Relaxed surfaces of Cs2Pb2O3 (I41/a)

Miller indices refer to the conventional cell with roughly a = 15.3 Å, c = 8.4 Å. A slab's termination, or an adsorbate's site, needn't be the most stable one. Unless it was free, the lattice is the bulk crystal's, which may come from another functional.

A (100) slab (16 Cs, 24 O and 16 Pb atoms), relaxed in r2SCAN with the first 24 atoms held:
56
Lattice="8.486 0 0 0 15.5585 0 0 0 29.4907" pbc="T T F"
O 0.021 2.254 11.634
O 6.344 10.033 11.634
Pb 5.019 6.007 11.741
Pb 1.346 13.786 11.741
Cs 0.315 5.114 12.161
Cs 6.05 12.893 12.161
Pb 7.14 0.885 12.628
Pb 7.71 8.665 12.628
O 6.385 7.001 13.11
O 8.465 14.78 13.11
Cs 2.436 1.306 13.521
Cs 3.928 9.085 13.521
Cs 6.679 6.474 15.969
Cs 8.171 14.253 15.969
O 2.142 0.779 16.381
O 4.222 8.558 16.381
Pb 2.897 6.894 16.862
Pb 3.467 14.673 16.862
Cs 4.558 2.666 17.329
Cs 1.807 10.445 17.329
Pb 0.776 1.773 17.75
Pb 5.589 9.552 17.75
O 4.264 5.525 17.856
O 2.101 13.305 17.856
Cs 3.976 6.579 8.273
Cs 2.389 14.359 8.273
O 0.126 0.731 8.626
O 6.238 8.51 8.626
Pb 7.669 6.925 9.046
Pb 7.182 14.704 9.046
Cs 6.245 2.674 9.429
Cs 0.119 10.453 9.429
Pb 1.408 1.798 10.002
O 6.288 5.528 10.021
Pb 4.956 9.577 10.002
O 0.077 13.307 10.021
O 6.323 0.007 10.837
O 0.042 7.786 10.837
O 4.111 7.769 10.864
O 2.253 15.548 10.864
O 8.354 0.011 18.627
O 6.496 7.79 18.627
O 2.08 7.773 18.654
O 4.285 15.552 18.654
O 2.045 2.251 19.469
Pb 5.651 5.982 19.489
O 4.32 10.031 19.469
Pb 0.713 13.761 19.489
Cs 2.002 5.106 20.062
Cs 4.362 12.885 20.062
Pb 3.426 0.854 20.445
Pb 2.939 8.633 20.445
O 4.369 7.048 20.864
O 1.995 14.827 20.864
Cs 8.219 1.2 21.217
Cs 6.632 8.979 21.217
